Relaxed surfaces of BaGe2O5 (Cmce)

Miller indices refer to the conventional cell with roughly a = 5.6 Å, b = 10.0 Å, c = 14.6 Å. A slab's termination, or an adsorbate's site, needn't be the most stable one. Unless it was free, the lattice is the bulk crystal's, which may come from another functional.

A (001) slab with H added as an adsorbate (4 Ba, 8 Ge, 1 H and 20 O atoms, net moment 0.7 μB), relaxed in r2SCAN with the first 22 atoms held:
33
Lattice="5.546 0 0 2.773 4.9368 0 0 0 27.8415" pbc="T T F"
O 1.412 0.862 6.844
O 4.134 0.862 6.844
Ba 5.546 3.311 6.792
O 2.773 3.285 6.94
Ge 5.546 0.027 7.543
Ge 2.773 1.675 8.051
O 2.773 0.051 8.923
O 1.383 2.417 9.058
O 4.163 2.417 9.058
O 5.546 0.039 9.275
Ge 5.546 1.698 10.054
Ge 2.773 0.052 10.651
O 5.546 3.288 11.21
O 1.355 0.906 11.331
O 4.191 0.906 11.331
Ba 2.773 3.331 11.507
Ba 5.546 1.606 13.835
O 4.128 4.031 14.011
O 6.964 4.031 14.011
O 2.773 1.649 14.131
Ge 5.546 4.885 14.691
Ge 2.773 3.239 15.287
O 2.789 4.886 16.123
O 4.148 2.476 16.28
O 1.446 2.528 16.368
O 5.581 4.862 16.441
Ge 5.508 3.203 17.226
Ge 0.187 0.043 17.838
O 5.632 1.703 18.449
O 4.307 4.055 18.527
Ba 2.869 1.648 18.642
O 7.055 4.147 18.656
H 7.108 4.164 19.655

A (001) slab with H added as an adsorbate (4 Ba, 8 Ge, 1 H and 20 O atoms), relaxed in r2SCAN with the first 22 atoms held:
33
Lattice="5.546 0 0 2.773 4.9368 0 0 0 27.8415" pbc="T T F"
O 1.412 0.862 6.844
O 4.134 0.862 6.844
Ba 5.546 3.311 6.792
O 2.773 3.285 6.94
Ge 5.546 0.027 7.543
Ge 2.773 1.675 8.051
O 2.773 0.051 8.923
O 1.383 2.417 9.058
O 4.163 2.417 9.058
O 5.546 0.039 9.275
Ge 5.546 1.698 10.054
Ge 2.773 0.052 10.651
O 5.546 3.288 11.21
O 1.355 0.906 11.331
O 4.191 0.906 11.331
Ba 2.773 3.331 11.507
Ba 5.546 1.606 13.835
O 4.128 4.031 14.011
O 6.964 4.031 14.011
O 2.773 1.649 14.131
Ge 5.546 4.885 14.691
Ge 2.773 3.239 15.287
O 0.14 0.004 15.976
O 4.166 2.481 16.232
O 6.99 2.601 16.409
O 5.615 4.858 16.446
Ge 5.44 3.234 17.317
Ge 5.438 0.001 17.726
O 5.501 1.668 18.41
Ba 2.706 1.619 18.528
O 4.046 4.035 18.461
O 6.517 3.909 18.873
H 5.997 3.641 19.662

A (001) slab with H added as an adsorbate (4 Ba, 8 Ge, 1 H and 20 O atoms, net moment 1 μB), relaxed in r2SCAN with the first 22 atoms held:
33
Lattice="5.546 0 0 2.773 4.9368 0 0 0 27.8415" pbc="T T F"
O 1.412 0.862 6.844
O 4.134 0.862 6.844
Ba 5.546 3.311 6.792
O 2.773 3.285 6.94
Ge 5.546 0.027 7.543
Ge 2.773 1.675 8.051
O 2.773 0.051 8.923
O 1.383 2.417 9.058
O 4.163 2.417 9.058
O 5.546 0.039 9.275
Ge 5.546 1.698 10.054
Ge 2.773 0.052 10.651
O 5.546 3.288 11.21
O 1.355 0.906 11.331
O 4.191 0.906 11.331
Ba 2.773 3.331 11.507
Ba 5.546 1.606 13.835
O 4.128 4.031 14.011
O 6.964 4.031 14.011
O 2.773 1.649 14.131
Ge 5.546 4.885 14.691
Ge 2.773 3.239 15.287
O 0.141 0.018 15.946
O 4.17 2.491 16.224
O 6.992 2.622 16.426
O 5.608 4.866 16.448
Ge 5.428 3.249 17.332
Ge 5.405 0.008 17.68
O 5.474 1.663 18.382
O 4.01 4.052 18.432
Ba 2.682 1.62 18.544
O 6.446 3.871 18.976
H 5.832 3.549 19.655

A (001) slab (4 Ba, 8 Ge and 20 O atoms), relaxed in HSE06+D4 with the first 22 atoms held:
32
Lattice="5.546 0 0 2.773 4.9368 0 0 0 27.8415" pbc="T T F"
O 1.412 0.862 6.844
O 4.134 0.862 6.844
Ba 5.546 3.311 6.792
O 2.773 3.285 6.94
Ge 5.546 0.027 7.543
Ge 2.773 1.675 8.051
O 2.773 0.051 8.923
O 1.383 2.417 9.058
O 4.163 2.417 9.058
O 5.546 0.039 9.275
Ge 5.546 1.698 10.054
Ge 2.773 0.052 10.651
O 5.546 3.288 11.21
O 1.355 0.906 11.331
O 4.191 0.906 11.331
Ba 2.773 3.331 11.507
Ba 5.546 1.606 13.835
O 4.128 4.031 14.011
O 6.964 4.031 14.011
O 2.773 1.649 14.131
Ge 5.546 4.885 14.691
Ge 2.773 3.239 15.287
O 2.773 4.895 16.054
O 4.156 2.527 16.274
O 6.936 2.527 16.274
O 5.546 4.881 16.412
Ge 5.546 3.261 17.278
Ge 2.773 4.909 17.782
O 5.546 1.65 18.374
Ba 2.773 1.625 18.502
O 4.182 4.074 18.472
O 6.91 4.074 18.472

A (001) slab with H added as an adsorbate (4 Ba, 8 Ge, 1 H and 20 O atoms, net moment 1 μB), relaxed in HSE06+D4 with the first 22 atoms held:
33
Lattice="5.546 0 0 2.773 4.9368 0 0 0 27.8415" pbc="T T F"
O 1.412 0.862 6.844
O 4.134 0.862 6.844
Ba 5.546 3.311 6.792
O 2.773 3.285 6.94
Ge 5.546 0.027 7.543
Ge 2.773 1.675 8.051
O 2.773 0.051 8.923
O 1.383 2.417 9.058
O 4.163 2.417 9.058
O 5.546 0.039 9.275
Ge 5.546 1.698 10.054
Ge 2.773 0.052 10.651
O 5.546 3.288 11.21
O 1.355 0.906 11.331
O 4.191 0.906 11.331
Ba 2.773 3.331 11.507
Ba 5.546 1.606 13.835
O 4.128 4.031 14.011
O 6.964 4.031 14.011
O 2.773 1.649 14.131
Ge 5.546 4.885 14.691
Ge 2.773 3.239 15.287
O 0.138 0.016 15.933
O 4.17 2.495 16.214
O 6.992 2.631 16.416
O 5.606 4.861 16.44
Ge 5.427 3.249 17.319
Ge 5.405 0.011 17.663
O 5.475 1.663 18.358
O 4 4.045 18.404
Ba 2.683 1.622 18.498
O 6.433 3.873 18.938
H 5.827 3.559 19.622

A (001) slab with H added as an adsorbate (4 Ba, 8 Ge, 1 H and 20 O atoms), relaxed in RPBE with the first 22 atoms held:
33
Lattice="5.6532 0 0 2.8266 5.0567 0 0 0 28.2126" pbc="T T F"
Ba 5.653 1.623 6.801
O 4.217 4.127 6.817
O 7.09 4.127 6.817
O 2.827 1.633 6.923
Ge 5.653 4.975 7.539
Ge 2.827 3.301 8.073
O 2.827 4.957 8.954
O 4.244 2.53 9.09
O 7.062 2.53 9.09
O 5.653 4.971 9.308
Ge 5.653 3.281 10.099
Ge 2.827 4.953 10.715
O 5.653 1.629 11.29
O 4.269 4.087 11.423
O 7.038 4.087 11.423
Ba 2.827 1.606 11.574
Ba 5.653 3.45 14.139
O 1.442 0.97 14.289
O 4.211 0.97 14.289
O 2.827 3.427 14.423
Ge 5.653 0.103 14.997
Ge 2.827 1.776 15.613
O 2.818 0.125 16.534
O 7.069 2.599 16.611
O 4.151 2.533 16.742
O 5.622 0.151 16.788
Ge 5.697 1.859 17.572
Ge 2.587 0.033 18.277
Ba 2.701 3.448 18.901
O 5.522 3.395 18.889
O 1.205 0.972 18.968
O 3.982 0.83 19.302
H 3.737 0.708 20.245

A (001) slab with H added as an adsorbate (4 Ba, 8 Ge, 1 H and 20 O atoms, net moment 0.2 μB), relaxed in RPBE with the first 22 atoms held:
33
Lattice="5.6532 0 0 2.8266 5.0567 0 0 0 28.2126" pbc="T T F"
Ba 5.653 1.623 6.801
O 4.217 4.127 6.817
O 7.09 4.127 6.817
O 2.827 1.633 6.923
Ge 5.653 4.975 7.539
Ge 2.827 3.301 8.073
O 2.827 4.957 8.954
O 4.244 2.53 9.09
O 7.062 2.53 9.09
O 5.653 4.971 9.308
Ge 5.653 3.281 10.099
Ge 2.827 4.953 10.715
O 5.653 1.629 11.29
O 4.269 4.087 11.423
O 7.038 4.087 11.423
Ba 2.827 1.606 11.574
Ba 5.653 3.45 14.139
O 1.442 0.97 14.289
O 4.211 0.97 14.289
O 2.827 3.427 14.423
Ge 5.653 0.103 14.997
Ge 2.827 1.776 15.613
O 2.835 0.191 16.615
O 7.078 2.627 16.588
O 4.165 2.593 16.657
O 5.63 0.164 16.771
Ge 5.69 1.896 17.504
Ge 2.634 0.114 18.382
O 5.529 3.449 18.882
O 1.165 0.974 18.987
Ba 2.689 3.454 18.975
H 4.707 1.189 19.444
O 3.799 0.894 19.685

A (001) slab (4 Ba, 8 Ge and 20 O atoms), relaxed in RPBE with the first 22 atoms held:
32
Lattice="5.6532 0 0 2.8266 5.0567 0 0 0 28.2126" pbc="T T F"
Ba 5.653 1.623 6.801
O 4.217 4.127 6.817
O 7.09 4.127 6.817
O 2.827 1.633 6.923
Ge 5.653 4.975 7.539
Ge 2.827 3.301 8.073
O 2.827 4.957 8.954
O 4.244 2.53 9.09
O 7.062 2.53 9.09
O 5.653 4.971 9.308
Ge 5.653 3.281 10.099
Ge 2.827 4.953 10.715
O 5.653 1.629 11.29
O 4.269 4.087 11.423
O 7.038 4.087 11.423
Ba 2.827 1.606 11.574
Ba 5.653 3.45 14.139
O 1.442 0.97 14.289
O 4.211 0.97 14.289
O 2.827 3.427 14.423
Ge 5.653 0.103 14.997
Ge 2.827 1.776 15.613
O 2.821 0.087 16.405
O 1.417 2.529 16.62
O 4.235 2.529 16.619
O 5.648 0.102 16.76
Ge 5.653 1.759 17.638
Ge 2.826 0.083 18.174
O 5.652 3.426 18.791
O 1.389 0.93 18.897
O 4.259 0.935 18.894
Ba 2.828 3.436 18.913

A (001) slab with OH added as an adsorbate (4 Ba, 8 Ge, 1 H and 21 O atoms, net moment 1 μB), relaxed in r2SCAN with the first 22 atoms held:
34
Lattice="5.546 0 0 2.773 4.9368 0 0 0 27.8415" pbc="T T F"
O 1.412 0.862 6.844
O 4.134 0.862 6.844
Ba 5.546 3.311 6.792
O 2.773 3.285 6.94
Ge 5.546 0.027 7.543
Ge 2.773 1.675 8.051
O 2.773 0.051 8.923
O 1.383 2.417 9.058
O 4.163 2.417 9.058
O 5.546 0.039 9.275
Ge 5.546 1.698 10.054
Ge 2.773 0.052 10.651
O 5.546 3.288 11.21
O 1.355 0.906 11.331
O 4.191 0.906 11.331
Ba 2.773 3.331 11.507
Ba 5.546 1.606 13.835
O 4.128 4.031 14.011
O 6.964 4.031 14.011
O 2.773 1.649 14.131
Ge 5.546 4.885 14.691
Ge 2.773 3.239 15.287
O 2.773 4.909 16.06
O 4.167 2.535 16.27
O 6.928 2.535 16.274
O 5.546 4.902 16.422
Ge 5.546 3.273 17.31
Ge 2.772 4.926 17.802
O 5.545 1.666 18.398
O 4.183 4.085 18.487
O 6.907 4.087 18.489
Ba 2.772 1.64 18.786
O 2.555 1.953 21.518
H 2.104 2.675 21.977
